Relaxed surfaces of Cs3Mo15Te17 (P63/m)

Miller indices refer to the conventional cell with roughly a = 10.4 Å, c = 21.9 Å. A slab's termination, or an adsorbate's site, needn't be the most stable one. Unless it was free, the lattice is the bulk crystal's, which may come from another functional.

A (10-10) slab (6 Cs, 30 Mo and 34 Te atoms), relaxed in r2SCAN+rVV10:
70
Lattice="10.2404 0 0 0 21.6649 0 0 0 25.2485" pbc="T T F"
Te 6.421 13.933 8.217
Te 6.421 18.565 8.217
Cs 0.062 13.691 8.284
Cs 0.062 18.807 8.284
Te 3.294 11.713 8.512
Te 3.182 16.249 8.52
Te 3.294 20.785 8.512
Mo 5.69 11.711 9.796
Mo 5.722 16.249 9.778
Mo 5.69 20.787 9.796
Mo 4.197 13.949 9.913
Mo 4.197 18.548 9.913
Te 8.309 11.692 10.741
Te 8.309 20.805 10.741
Te 8.361 16.249 10.783
Mo 6.641 13.947 11.022
Mo 6.641 18.551 11.022
Te 1.332 0.944 11.113
Te 5.133 1.432 11.059
Te 1.296 5.416 11.109
Cs 5.174 5.416 11.134
Te 5.133 9.4 11.059
Te 1.332 9.888 11.113
Mo 3.584 11.689 11.327
Mo 3.596 16.249 11.32
Mo 3.584 20.809 11.327
Te 8.393 3.079 11.47
Te 8.393 7.753 11.47
Te 1.892 13.949 11.517
Te 1.892 18.548 11.517
Mo 5.986 11.644 12.364
Mo 6.009 16.249 12.384
Mo 5.986 20.853 12.364
Mo 4.45 13.957 12.577
Mo 4.45 18.54 12.577
Mo 0.67 3.125 12.671
Mo 0.67 7.708 12.671
Mo 9.375 0.812 12.884
Mo 9.352 5.416 12.864
Mo 9.375 10.021 12.884
Te 3.228 3.117 13.731
Te 3.228 7.716 13.731
Te 6.968 13.912 13.778
Te 6.968 18.586 13.778
Mo 1.536 0.856 13.921
Mo 1.524 5.416 13.928
Mo 1.536 9.976 13.921
Te 3.788 11.776 14.136
Te 3.825 16.249 14.14
Cs 10.187 16.249 14.114
Te 3.788 20.721 14.136
Mo 8.72 3.114 14.226
Mo 8.72 7.718 14.226
Te 10.228 12.265 14.189
Te 10.228 20.233 14.189
Te 7.051 0.859 14.507
Te 6.999 5.416 14.465
Te 7.051 9.973 14.507
Mo 0.923 3.117 15.335
Mo 0.923 7.716 15.335
Mo 9.67 0.878 15.452
Mo 9.638 5.416 15.47
Mo 9.67 9.954 15.452
Te 1.826 0.88 16.736
Te 1.938 5.416 16.729
Te 1.826 9.952 16.736
Cs 5.058 2.858 16.964
Te 8.94 3.1 17.031
Te 8.94 7.732 17.031
Cs 5.058 7.974 16.964

A (10-10) slab with H added as an adsorbate (6 Cs, 1 H, 30 Mo and 34 Te atoms), relaxed in r2SCAN+rVV10 with the first 40 atoms held:
71
Lattice="10.2404 0 0 0 21.6649 0 0 0 25.2485" pbc="T T F"
Cs 0.062 13.691 7.034
Te 6.421 13.933 6.967
Te 6.421 18.565 6.967
Cs 0.062 18.807 7.034
Te 3.294 11.713 7.262
Te 3.182 16.249 7.27
Te 3.294 20.785 7.262
Mo 5.69 11.711 8.546
Mo 5.722 16.249 8.528
Mo 5.69 20.787 8.546
Mo 4.197 13.949 8.663
Mo 4.197 18.548 8.663
Te 8.309 11.692 9.491
Te 8.361 16.249 9.533
Te 8.309 20.805 9.491
Te 5.133 1.432 9.809
Te 5.133 9.4 9.809
Mo 6.641 13.947 9.772
Mo 6.641 18.551 9.772
Te 1.332 0.944 9.863
Te 1.296 5.416 9.859
Cs 5.174 5.416 9.884
Te 1.332 9.888 9.863
Mo 3.584 11.689 10.077
Mo 3.596 16.249 10.07
Mo 3.584 20.809 10.077
Te 8.393 3.079 10.22
Te 8.393 7.753 10.22
Te 1.892 13.949 10.267
Te 1.892 18.548 10.267
Mo 5.986 11.644 11.114
Mo 6.009 16.249 11.134
Mo 5.986 20.853 11.114
Mo 4.45 13.957 11.327
Mo 4.45 18.54 11.327
Mo 0.67 3.125 11.421
Mo 0.67 7.708 11.421
Mo 9.375 0.812 11.634
Mo 9.352 5.416 11.614
Mo 9.375 10.021 11.634
Te 3.233 3.119 12.478
Te 3.229 7.714 12.48
Te 6.964 13.91 12.531
Te 6.959 18.572 12.537
Mo 1.566 0.857 12.702
Mo 1.527 5.42 12.677
Mo 1.537 9.975 12.674
Te 0.101 20.243 12.813
Te 3.788 11.777 12.887
Te 10.226 12.263 12.941
Te 3.818 16.246 12.889
Cs 10.181 16.186 12.855
Te 3.839 20.74 12.895
Mo 8.717 3.097 12.97
Mo 8.719 7.722 12.975
Te 7.06 0.861 13.247
Te 7 5.413 13.214
Te 7.052 9.974 13.26
Mo 0.931 3.104 14.092
Mo 0.925 7.72 14.086
Mo 9.644 0.924 14.236
Mo 9.64 5.425 14.216
Mo 9.67 9.954 14.206
H 9.573 20.694 14.447
Te 1.812 0.87 15.505
Te 1.943 5.414 15.477
Te 1.827 9.953 15.488
Cs 5.036 2.852 15.702
Cs 5.056 7.959 15.707
Te 8.942 3.125 15.779
Te 8.941 7.729 15.781

A (10-10) slab with H added as an adsorbate (6 Cs, 1 H, 30 Mo and 34 Te atoms), relaxed in r2SCAN+rVV10 with the first 40 atoms held:
71
Lattice="10.2404 0 0 0 21.6649 0 0 0 25.2485" pbc="T T F"
Cs 0.062 13.691 7.034
Te 6.421 13.933 6.967
Te 6.421 18.565 6.967
Cs 0.062 18.807 7.034
Te 3.294 11.713 7.262
Te 3.182 16.249 7.27
Te 3.294 20.785 7.262
Mo 5.69 11.711 8.546
Mo 5.722 16.249 8.528
Mo 5.69 20.787 8.546
Mo 4.197 13.949 8.663
Mo 4.197 18.548 8.663
Te 8.309 11.692 9.491
Te 8.361 16.249 9.533
Te 8.309 20.805 9.491
Te 5.133 1.432 9.809
Te 5.133 9.4 9.809
Mo 6.641 13.947 9.772
Mo 6.641 18.551 9.772
Te 1.332 0.944 9.863
Te 1.296 5.416 9.859
Cs 5.174 5.416 9.884
Te 1.332 9.888 9.863
Mo 3.584 11.689 10.077
Mo 3.596 16.249 10.07
Mo 3.584 20.809 10.077
Te 8.393 3.079 10.22
Te 8.393 7.753 10.22
Te 1.892 13.949 10.267
Te 1.892 18.548 10.267
Mo 5.986 11.644 11.114
Mo 6.009 16.249 11.134
Mo 5.986 20.853 11.114
Mo 4.45 13.957 11.327
Mo 4.45 18.54 11.327
Mo 0.67 3.125 11.421
Mo 0.67 7.708 11.421
Mo 9.375 0.812 11.634
Mo 9.352 5.416 11.614
Mo 9.375 10.021 11.634
Te 3.223 3.101 12.518
Te 3.228 7.71 12.482
Te 6.968 13.911 12.529
Te 6.969 18.586 12.529
Mo 1.501 0.877 12.661
Mo 1.524 5.415 12.679
Mo 1.536 9.974 12.672
Te 3.789 11.777 12.887
Te 10.227 12.265 12.936
Te 3.825 16.248 12.893
Cs 10.191 16.248 12.856
Te 3.782 20.728 12.867
Mo 8.711 3.109 12.977
Mo 8.718 7.724 12.974
Te 10.236 20.244 12.988
Te 7.031 0.867 13.248
Te 6.994 5.416 13.213
Te 7.052 9.977 13.258
Mo 0.907 3.119 14.09
Mo 0.922 7.719 14.084
Mo 9.63 0.901 14.2
Mo 9.635 5.426 14.216
Mo 9.669 9.955 14.202
H 2.745 0.074 15.101
Te 1.936 5.413 15.482
Te 1.825 9.953 15.486
Cs 5.064 2.915 15.698
Cs 5.054 7.976 15.702
Te 8.912 3.123 15.792
Te 8.937 7.73 15.78
Te 1.59 1.018 15.886

A (10-10) slab with OH added as an adsorbate (6 Cs, 1 H, 30 Mo, 1 O and 34 Te atoms), relaxed in r2SCAN+rVV10 with the first 40 atoms held:
72
Lattice="10.2404 0 0 0 21.6649 0 0 0 25.2485" pbc="T T F"
Cs 0.062 13.691 7.034
Te 6.421 13.933 6.967
Te 6.421 18.565 6.967
Cs 0.062 18.807 7.034
Te 3.294 11.713 7.262
Te 3.182 16.249 7.27
Te 3.294 20.785 7.262
Mo 5.69 11.711 8.546
Mo 5.722 16.249 8.528
Mo 5.69 20.787 8.546
Mo 4.197 13.949 8.663
Mo 4.197 18.548 8.663
Te 8.309 11.692 9.491
Te 8.361 16.249 9.533
Te 8.309 20.805 9.491
Te 5.133 1.432 9.809
Te 5.133 9.4 9.809
Mo 6.641 13.947 9.772
Mo 6.641 18.551 9.772
Te 1.332 0.944 9.863
Te 1.296 5.416 9.859
Cs 5.174 5.416 9.884
Te 1.332 9.888 9.863
Mo 3.584 11.689 10.077
Mo 3.596 16.249 10.07
Mo 3.584 20.809 10.077
Te 8.393 3.079 10.22
Te 8.393 7.753 10.22
Te 1.892 13.949 10.267
Te 1.892 18.548 10.267
Mo 5.986 11.644 11.114
Mo 6.009 16.249 11.134
Mo 5.986 20.853 11.114
Mo 4.45 13.957 11.327
Mo 4.45 18.54 11.327
Mo 0.67 3.125 11.421
Mo 0.67 7.708 11.421
Mo 9.375 0.812 11.634
Mo 9.352 5.416 11.614
Mo 9.375 10.021 11.634
Te 3.231 3.105 12.477
Te 3.237 7.699 12.471
Te 6.97 13.912 12.525
Te 6.966 18.585 12.529
Mo 1.537 0.848 12.666
Mo 1.524 5.415 12.673
Mo 1.545 9.966 12.672
Te 0.032 12.278 12.827
Te 3.779 11.776 12.881
Te 3.823 16.249 12.889
Cs 10.18 16.26 12.879
Te 10.226 20.228 12.931
Te 3.793 20.719 12.888
Mo 8.721 3.113 12.976
Mo 8.747 7.716 12.986
Te 7.01 5.417 13.217
Te 7.048 9.926 13.21
Te 7.053 0.857 13.26
Mo 0.927 3.112 14.082
Mo 0.935 7.705 14.08
Mo 9.673 0.869 14.201
Mo 9.645 5.402 14.23
Mo 9.69 10.062 14.284
Te 1.829 0.873 15.482
Te 1.953 5.404 15.468
Te 1.895 9.886 15.473
Cs 5.059 2.865 15.718
Cs 5.141 7.992 15.73
Te 8.943 3.078 15.782
Te 8.959 7.641 15.785
O 8.945 11.137 15.76
H 9.558 11.725 16.212

A (10-10) slab with OH added as an adsorbate (6 Cs, 1 H, 30 Mo, 1 O and 34 Te atoms), relaxed in r2SCAN+rVV10 with the first 40 atoms held:
72
Lattice="10.2404 0 0 0 21.6649 0 0 0 25.2485" pbc="T T F"
Cs 0.062 13.691 7.034
Te 6.421 13.933 6.967
Te 6.421 18.565 6.967
Cs 0.062 18.807 7.034
Te 3.294 11.713 7.262
Te 3.182 16.249 7.27
Te 3.294 20.785 7.262
Mo 5.69 11.711 8.546
Mo 5.722 16.249 8.528
Mo 5.69 20.787 8.546
Mo 4.197 13.949 8.663
Mo 4.197 18.548 8.663
Te 8.309 11.692 9.491
Te 8.361 16.249 9.533
Te 8.309 20.805 9.491
Te 5.133 1.432 9.809
Te 5.133 9.4 9.809
Mo 6.641 13.947 9.772
Mo 6.641 18.551 9.772
Te 1.332 0.944 9.863
Te 1.296 5.416 9.859
Cs 5.174 5.416 9.884
Te 1.332 9.888 9.863
Mo 3.584 11.689 10.077
Mo 3.596 16.249 10.07
Mo 3.584 20.809 10.077
Te 8.393 3.079 10.22
Te 8.393 7.753 10.22
Te 1.892 13.949 10.267
Te 1.892 18.548 10.267
Mo 5.986 11.644 11.114
Mo 6.009 16.249 11.134
Mo 5.986 20.853 11.114
Mo 4.45 13.957 11.327
Mo 4.45 18.54 11.327
Mo 0.67 3.125 11.421
Mo 0.67 7.708 11.421
Mo 9.375 0.812 11.634
Mo 9.352 5.416 11.614
Mo 9.375 10.021 11.634
Te 3.227 3.109 12.479
Te 3.226 7.716 12.528
Te 6.979 13.923 12.533
Te 6.966 18.583 12.53
Mo 1.538 0.851 12.668
Mo 1.517 5.424 12.675
Mo 1.532 9.975 12.683
Te 0.002 12.283 12.833
Cs 10.198 16.273 12.825
Te 3.768 11.779 12.889
Te 3.822 16.249 12.895
Te 10.229 20.231 12.936
Te 3.793 20.72 12.886
Mo 8.719 3.122 12.973
Mo 8.734 7.703 12.97
Te 7.014 5.421 13.193
Te 7.023 9.869 13.187
Te 7.051 0.864 13.272
Mo 0.922 3.131 14.082
Mo 0.909 7.709 14.088
Mo 9.681 0.874 14.203
Mo 9.628 5.411 14.226
Mo 9.677 10.047 14.274
Te 1.846 0.899 15.479
Te 1.906 5.426 15.47
Te 1.894 9.86 15.481
Cs 5.066 3.103 15.728
Te 8.942 3.077 15.78
Te 8.9 7.669 15.753
O 8.941 11.19 15.826
Cs 6.262 12.042 15.959
H 9.665 11.392 16.425

A (10-10) slab (6 Cs, 30 Mo and 34 Te atoms), relaxed in HSE06+D4 with the first 40 atoms held:
70
Lattice="10.2404 0 0 0 21.6649 0 0 0 25.2485" pbc="T T F"
Cs 0.062 13.691 7.034
Te 6.421 13.933 6.967
Te 6.421 18.565 6.967
Cs 0.062 18.807 7.034
Te 3.294 11.713 7.262
Te 3.182 16.249 7.27
Te 3.294 20.785 7.262
Mo 5.69 11.711 8.546
Mo 5.722 16.249 8.528
Mo 5.69 20.787 8.546
Mo 4.197 13.949 8.663
Mo 4.197 18.548 8.663
Te 8.309 11.692 9.491
Te 8.361 16.249 9.533
Te 8.309 20.805 9.491
Te 5.133 1.432 9.809
Te 5.133 9.4 9.809
Mo 6.641 13.947 9.772
Mo 6.641 18.551 9.772
Te 1.332 0.944 9.863
Te 1.296 5.416 9.859
Cs 5.174 5.416 9.884
Te 1.332 9.888 9.863
Mo 3.584 11.689 10.077
Mo 3.596 16.249 10.07
Mo 3.584 20.809 10.077
Te 8.393 3.079 10.22
Te 8.393 7.753 10.22
Te 1.892 13.949 10.267
Te 1.892 18.548 10.267
Mo 5.986 11.644 11.114
Mo 6.009 16.249 11.134
Mo 5.986 20.853 11.114
Mo 4.45 13.957 11.327
Mo 4.45 18.54 11.327
Mo 0.67 3.125 11.421
Mo 0.67 7.708 11.421
Mo 9.375 0.812 11.634
Mo 9.352 5.416 11.614
Mo 9.375 10.021 11.634
Te 3.212 3.1 12.438
Te 3.212 7.733 12.438
Te 6.952 13.903 12.502
Te 6.952 18.595 12.502
Mo 1.533 0.853 12.624
Mo 1.521 5.416 12.641
Mo 1.533 9.979 12.624
Te 3.798 11.765 12.852
Te 0.005 12.243 12.875
Te 3.831 16.249 12.85
Cs 10.174 16.249 12.851
Te 0.005 20.254 12.875
Te 3.798 20.732 12.852
Mo 8.74 3.114 12.955
Mo 8.74 7.718 12.955
Te 7.085 0.858 13.227
Te 7.043 5.416 13.202
Te 7.085 9.974 13.227
Mo 0.936 3.12 14.042
Mo 0.936 7.713 14.042
Mo 9.697 0.89 14.16
Mo 9.664 5.416 14.182
Mo 9.697 9.943 14.16
Te 1.852 0.897 15.403
Te 1.945 5.416 15.403
Te 1.852 9.936 15.403
Cs 5.082 2.847 15.625
Cs 5.082 7.986 15.625
Te 8.978 3.105 15.726
Te 8.978 7.728 15.726

A (10-10) slab with H added as an adsorbate (6 Cs, 1 H, 30 Mo and 34 Te atoms), relaxed in HSE06+D4 with the first 40 atoms held:
71
Lattice="10.2404 0 0 0 21.6649 0 0 0 25.2485" pbc="T T F"
Cs 0.062 13.691 7.034
Te 6.421 13.933 6.967
Te 6.421 18.565 6.967
Cs 0.062 18.807 7.034
Te 3.294 11.713 7.262
Te 3.182 16.249 7.27
Te 3.294 20.785 7.262
Mo 5.69 11.711 8.546
Mo 5.722 16.249 8.528
Mo 5.69 20.787 8.546
Mo 4.197 13.949 8.663
Mo 4.197 18.548 8.663
Te 8.309 11.692 9.491
Te 8.361 16.249 9.533
Te 8.309 20.805 9.491
Te 5.133 1.432 9.809
Te 5.133 9.4 9.809
Mo 6.641 13.947 9.772
Mo 6.641 18.551 9.772
Te 1.332 0.944 9.863
Te 1.296 5.416 9.859
Cs 5.174 5.416 9.884
Te 1.332 9.888 9.863
Mo 3.584 11.689 10.077
Mo 3.596 16.249 10.07
Mo 3.584 20.809 10.077
Te 8.393 3.079 10.22
Te 8.393 7.753 10.22
Te 1.892 13.949 10.267
Te 1.892 18.548 10.267
Mo 5.986 11.644 11.114
Mo 6.009 16.249 11.134
Mo 5.986 20.853 11.114
Mo 4.45 13.957 11.327
Mo 4.45 18.54 11.327
Mo 0.67 3.125 11.421
Mo 0.67 7.708 11.421
Mo 9.375 0.812 11.634
Mo 9.352 5.416 11.614
Mo 9.375 10.021 11.634
Te 3.211 3.11 12.445
Te 3.211 7.728 12.432
Te 6.95 13.9 12.504
Te 6.948 18.584 12.507
Mo 1.52 5.421 12.642
Mo 1.535 9.977 12.624
Mo 1.557 0.87 12.666
Cs 10.172 16.176 12.835
Te 0.111 20.265 12.78
Mo 8.728 3.094 12.945
Te 3.795 11.763 12.851
Te 0.008 12.243 12.87
Te 3.825 16.245 12.851
Te 3.838 20.747 12.856
Mo 8.739 7.728 12.952
Te 7.083 0.864 13.217
Te 7.038 5.418 13.196
Te 7.085 9.98 13.23
Mo 0.939 7.724 14.042
Mo 0.928 3.108 14.052
Mo 9.656 0.942 14.199
Mo 9.661 5.43 14.174
Mo 9.697 9.945 14.162
H 9.604 20.696 14.395
Te 1.818 0.89 15.436
Te 1.944 5.415 15.404
Te 1.854 9.94 15.401
Cs 5.056 2.837 15.622
Cs 5.087 7.965 15.61
Te 8.963 3.141 15.723
Te 8.98 7.727 15.725

A (10-10) slab with H added as an adsorbate (6 Cs, 1 H, 30 Mo and 34 Te atoms), relaxed in r2SCAN with the first 35 atoms held:
71
Lattice="10.4068 0 0 0 21.7376 0 0 0 25.3926" pbc="T T F"
Te 6.524 13.975 7.04
Te 6.524 18.631 7.04
Cs 0.069 13.639 7.106
Cs 0.069 18.967 7.106
Te 3.385 11.756 7.316
Te 3.273 16.303 7.326
Te 3.385 20.851 7.316
Mo 5.774 11.753 8.619
Mo 5.81 16.303 8.597
Mo 5.774 20.853 8.619
Mo 4.284 13.999 8.726
Mo 4.284 18.607 8.726
Te 8.395 11.73 9.579
Te 8.44 16.303 9.616
Te 8.395 20.876 9.579
Mo 6.721 13.997 9.85
Mo 6.721 18.61 9.85
Te 1.358 0.936 9.939
Te 5.215 1.428 9.884
Te 1.322 5.434 9.938
Te 5.215 9.441 9.884
Te 1.358 9.932 9.939
Cs 5.268 5.434 9.95
Mo 3.66 11.734 10.137
Mo 3.677 16.303 10.131
Mo 3.66 20.872 10.137
Te 8.573 3.091 10.282
Te 8.573 7.777 10.282
Te 1.968 14 10.32
Te 1.968 18.606 10.32
Mo 6.056 11.687 11.19
Mo 6.079 16.303 11.21
Mo 6.056 20.92 11.19
Mo 4.521 14.003 11.397
Mo 4.521 18.603 11.397
Mo 0.68 3.118 11.507
Mo 0.683 7.738 11.495
Mo 9.517 0.845 11.695
Mo 9.533 5.442 11.683
Mo 9.558 10.051 11.703
Te 3.233 3.123 12.58
Te 3.236 7.731 12.567
Te 7.035 13.958 12.613
Te 7.025 18.634 12.62
Mo 1.551 0.861 12.783
Mo 1.526 5.435 12.761
Mo 1.547 10.001 12.755
Cs 10.337 16.234 12.932
Te 0.064 20.331 12.865
Mo 8.871 3.122 13.037
Mo 8.891 7.75 13.042
Te 3.847 11.805 12.955
Te 10.4 12.297 13.006
Te 3.875 16.301 12.954
Te 3.885 20.824 12.958
Te 7.195 0.882 13.303
Te 7.164 5.446 13.274
Te 7.22 10.014 13.319
Mo 0.914 3.113 14.177
Mo 0.925 7.742 14.166
Mo 9.781 0.935 14.3
Mo 9.8 5.446 14.29
Mo 9.841 9.987 14.275
H 9.701 20.77 14.49
Te 1.776 0.86 15.591
Te 1.932 5.426 15.566
Te 1.826 9.982 15.575
Cs 5.085 2.76 15.798
Te 9.074 3.138 15.85
Cs 5.138 8.066 15.771
Te 9.092 7.762 15.853

A (10-10) slab with H added as an adsorbate (6 Cs, 1 H, 30 Mo and 34 Te atoms), relaxed in r2SCAN with the first 35 atoms held:
71
Lattice="10.4068 0 0 0 21.7376 0 0 0 25.3926" pbc="T T F"
Te 6.524 13.975 7.04
Te 6.524 18.631 7.04
Cs 0.069 13.639 7.106
Cs 0.069 18.967 7.106
Te 3.385 11.756 7.316
Te 3.273 16.303 7.326
Te 3.385 20.851 7.316
Mo 5.774 11.753 8.619
Mo 5.81 16.303 8.597
Mo 5.774 20.853 8.619
Mo 4.284 13.999 8.726
Mo 4.284 18.607 8.726
Te 8.395 11.73 9.579
Te 8.44 16.303 9.616
Te 8.395 20.876 9.579
Mo 6.721 13.997 9.85
Mo 6.721 18.61 9.85
Te 1.358 0.936 9.939
Te 5.215 1.428 9.884
Te 1.322 5.434 9.938
Te 5.215 9.441 9.884
Te 1.358 9.932 9.939
Cs 5.268 5.434 9.95
Mo 3.66 11.734 10.137
Mo 3.677 16.303 10.131
Mo 3.66 20.872 10.137
Te 8.573 3.091 10.282
Te 8.573 7.777 10.282
Te 1.968 14 10.32
Te 1.968 18.606 10.32
Mo 6.056 11.687 11.19
Mo 6.079 16.303 11.21
Mo 6.056 20.92 11.19
Mo 4.521 14.003 11.397
Mo 4.521 18.603 11.397
Mo 0.668 3.131 11.52
Mo 0.678 7.749 11.496
Mo 9.537 0.845 11.729
Mo 9.523 5.457 11.678
Mo 9.557 10.063 11.696
Te 3.213 3.126 12.625
Te 3.229 7.739 12.577
Te 7.037 13.962 12.611
Te 7.038 18.647 12.611
Mo 1.506 0.883 12.788
Mo 1.51 5.45 12.768
Mo 1.542 10.014 12.754
Cs 10.346 16.318 12.933
Te 3.871 20.788 12.936
Mo 8.857 3.15 13.047
Mo 8.882 7.769 13.038
Te 3.847 11.809 12.957
Te 10.397 12.314 12.992
Te 3.882 16.302 12.957
Te 10.37 20.34 13.083
Te 7.162 0.902 13.304
Te 7.147 5.468 13.262
Te 7.216 10.031 13.31
Mo 0.873 3.169 14.184
Mo 0.909 7.762 14.166
Mo 9.744 0.939 14.282
Mo 9.776 5.473 14.289
Mo 9.832 10.007 14.267
H 2.586 0.263 14.532
Te 1.904 5.457 15.58
Te 1.809 10.003 15.575
Te 1.643 1.002 15.798
Cs 5.156 2.954 15.766
Te 9.072 7.789 15.85
Cs 5.123 8.15 15.777
Te 9.033 3.162 15.874

A (10-10) slab with OH added as an adsorbate (6 Cs, 1 H, 30 Mo, 1 O and 34 Te atoms), relaxed in r2SCAN with the first 35 atoms held:
72
Lattice="10.4068 0 0 0 21.7376 0 0 0 25.3926" pbc="T T F"
Te 6.524 13.975 7.04
Te 6.524 18.631 7.04
Cs 0.069 13.639 7.106
Cs 0.069 18.967 7.106
Te 3.385 11.756 7.316
Te 3.273 16.303 7.326
Te 3.385 20.851 7.316
Mo 5.774 11.753 8.619
Mo 5.81 16.303 8.597
Mo 5.774 20.853 8.619
Mo 4.284 13.999 8.726
Mo 4.284 18.607 8.726
Te 8.395 11.73 9.579
Te 8.44 16.303 9.616
Te 8.395 20.876 9.579
Mo 6.721 13.997 9.85
Mo 6.721 18.61 9.85
Te 1.358 0.936 9.939
Te 5.215 1.428 9.884
Te 1.322 5.434 9.938
Te 5.215 9.441 9.884
Te 1.358 9.932 9.939
Cs 5.268 5.434 9.95
Mo 3.66 11.734 10.137
Mo 3.677 16.303 10.131
Mo 3.66 20.872 10.137
Te 8.573 3.091 10.282
Te 8.573 7.777 10.282
Te 1.968 14 10.32
Te 1.968 18.606 10.32
Mo 6.056 11.687 11.19
Mo 6.079 16.303 11.21
Mo 6.056 20.92 11.19
Mo 4.521 14.003 11.397
Mo 4.521 18.603 11.397
Mo 0.684 3.141 11.51
Mo 0.683 7.72 11.494
Mo 9.547 0.809 11.684
Mo 9.535 5.435 11.681
Mo 9.553 10.05 11.708
Te 3.234 3.124 12.625
Te 3.236 7.745 12.566
Te 7.035 13.962 12.613
Te 7.047 18.633 12.616
Mo 1.536 0.859 12.766
Mo 1.524 5.425 12.763
Mo 1.545 10.006 12.751
Cs 10.355 16.273 12.897
Te 0.001 20.287 12.878
Mo 8.902 3.14 13.036
Mo 8.891 7.731 13.041
Te 3.85 11.805 12.953
Te 10.4 12.298 13.007
Te 3.878 16.302 12.958
Te 3.824 20.799 12.958
Te 7.189 0.959 13.234
Te 7.185 5.431 13.251
Te 7.214 9.999 13.332
Mo 0.905 3.13 14.173
Mo 0.921 7.721 14.164
Mo 9.839 0.781 14.336
Mo 9.791 5.437 14.301
Mo 9.849 9.987 14.275
Te 1.881 0.969 15.567
Te 1.898 5.424 15.563
Te 1.844 9.96 15.568
Te 9.05 3.167 15.824
Cs 5.147 7.799 15.795
Te 9.092 7.783 15.852
O 9.106 21.365 15.881
Cs 6.395 20.562 16.055
H 9.827 21.16 16.483

A (10-10) slab with N added as an adsorbate (6 Cs, 30 Mo, 1 N and 34 Te atoms), relaxed in r2SCAN with the first 35 atoms held:
71
Lattice="10.4068 0 0 0 21.7376 0 0 0 25.3926" pbc="T T F"
Te 6.524 13.975 7.04
Te 6.524 18.631 7.04
Cs 0.069 13.639 7.106
Cs 0.069 18.967 7.106
Te 3.385 11.756 7.316
Te 3.273 16.303 7.326
Te 3.385 20.851 7.316
Mo 5.774 11.753 8.619
Mo 5.81 16.303 8.597
Mo 5.774 20.853 8.619
Mo 4.284 13.999 8.726
Mo 4.284 18.607 8.726
Te 8.395 11.73 9.579
Te 8.44 16.303 9.616
Te 8.395 20.876 9.579
Mo 6.721 13.997 9.85
Mo 6.721 18.61 9.85
Te 1.358 0.936 9.939
Te 5.215 1.428 9.884
Te 1.322 5.434 9.938
Te 5.215 9.441 9.884
Te 1.358 9.932 9.939
Cs 5.268 5.434 9.95
Mo 3.66 11.734 10.137
Mo 3.677 16.303 10.131
Mo 3.66 20.872 10.137
Te 8.573 3.091 10.282
Te 8.573 7.777 10.282
Te 1.968 14 10.32
Te 1.968 18.606 10.32
Mo 6.056 11.687 11.19
Mo 6.079 16.303 11.21
Mo 6.056 20.92 11.19
Mo 4.521 14.003 11.397
Mo 4.521 18.603 11.397
Mo 0.66 3.13 11.491
Mo 0.703 7.736 11.531
Mo 9.493 5.442 11.637
Mo 9.551 0.824 11.718
Mo 9.566 10.027 11.712
Te 3.216 3.194 12.616
Te 7.035 13.96 12.613
Te 7.038 18.649 12.611
Mo 1.495 5.445 12.733
Te 3.251 7.7 12.711
Mo 1.534 0.916 12.789
Mo 1.546 9.975 12.778
Cs 10.343 16.305 12.944
Te 3.832 20.811 12.945
Mo 8.851 3.132 13.028
Te 3.851 11.791 12.952
Te 10.401 12.265 13.024
Te 3.882 16.303 12.955
Mo 8.876 7.738 13.058
Te 0 20.347 13.065
Te 7.092 5.463 13.186
Te 7.202 0.868 13.333
Te 7.213 10.005 13.274
Mo 0.868 3.2 14.151
Mo 9.83 0.943 14.293
Mo 9.699 5.443 14.266
Mo 9.79 9.943 14.276
Mo 0.998 7.706 14.361
N 1.248 5.543 14.743
Te 1.825 1.009 15.598
Te 1.751 10.066 15.575
Cs 5.151 3.072 15.809
Te 9.066 3.173 15.86
Te 9.068 7.736 15.88
Cs 5.231 8.544 15.929
Te 2.276 6.217 16.426

A (10-10) slab with N added as an adsorbate (6 Cs, 30 Mo, 1 N and 34 Te atoms), relaxed in r2SCAN with the first 35 atoms held:
71
Lattice="10.4068 0 0 0 21.7376 0 0 0 25.3926" pbc="T T F"
Te 6.524 13.975 7.04
Te 6.524 18.631 7.04
Cs 0.069 13.639 7.106
Cs 0.069 18.967 7.106
Te 3.385 11.756 7.316
Te 3.273 16.303 7.326
Te 3.385 20.851 7.316
Mo 5.774 11.753 8.619
Mo 5.81 16.303 8.597
Mo 5.774 20.853 8.619
Mo 4.284 13.999 8.726
Mo 4.284 18.607 8.726
Te 8.395 11.73 9.579
Te 8.44 16.303 9.616
Te 8.395 20.876 9.579
Mo 6.721 13.997 9.85
Mo 6.721 18.61 9.85
Te 1.358 0.936 9.939
Te 5.215 1.428 9.884
Te 1.322 5.434 9.938
Te 5.215 9.441 9.884
Te 1.358 9.932 9.939
Cs 5.268 5.434 9.95
Mo 3.66 11.734 10.137
Mo 3.677 16.303 10.131
Mo 3.66 20.872 10.137
Te 8.573 3.091 10.282
Te 8.573 7.777 10.282
Te 1.968 14 10.32
Te 1.968 18.606 10.32
Mo 6.056 11.687 11.19
Mo 6.079 16.303 11.21
Mo 6.056 20.92 11.19
Mo 4.521 14.003 11.397
Mo 4.521 18.603 11.397
Mo 0.646 3.111 11.52
Mo 0.679 7.731 11.5
Mo 9.485 0.836 11.704
Mo 9.52 5.44 11.68
Mo 9.561 10.051 11.703
N 4.267 20.599 12.008
Te 3.18 3.058 12.642
Te 3.226 7.709 12.584
Te 7.033 13.973 12.611
Te 7.021 18.646 12.639
Mo 1.431 0.83 12.839
Mo 1.504 5.414 12.776
Mo 1.544 9.99 12.767
Te 3.886 16.331 12.945
Cs 10.344 16.284 12.938
Mo 8.83 3.134 13.04
Mo 8.882 7.75 13.042
Te 3.847 11.806 12.955
Te 10.406 12.291 13.011
Te 10.214 20.296 13.055
Te 7.093 0.912 13.277
Te 7.14 5.455 13.26
Te 7.216 10.018 13.313
Te 3.36 20.719 13.881
Mo 0.849 3.107 14.191
Mo 0.909 7.729 14.173
Mo 9.685 0.89 14.279
Mo 9.766 5.444 14.292
Mo 9.836 9.98 14.276
Te 1.889 5.402 15.583
Te 1.816 9.967 15.585
Te 1.634 0.861 15.716
Cs 5.049 2.769 15.839
Cs 5.129 8.086 15.778
Te 8.996 3.127 15.858
Te 9.071 7.761 15.853
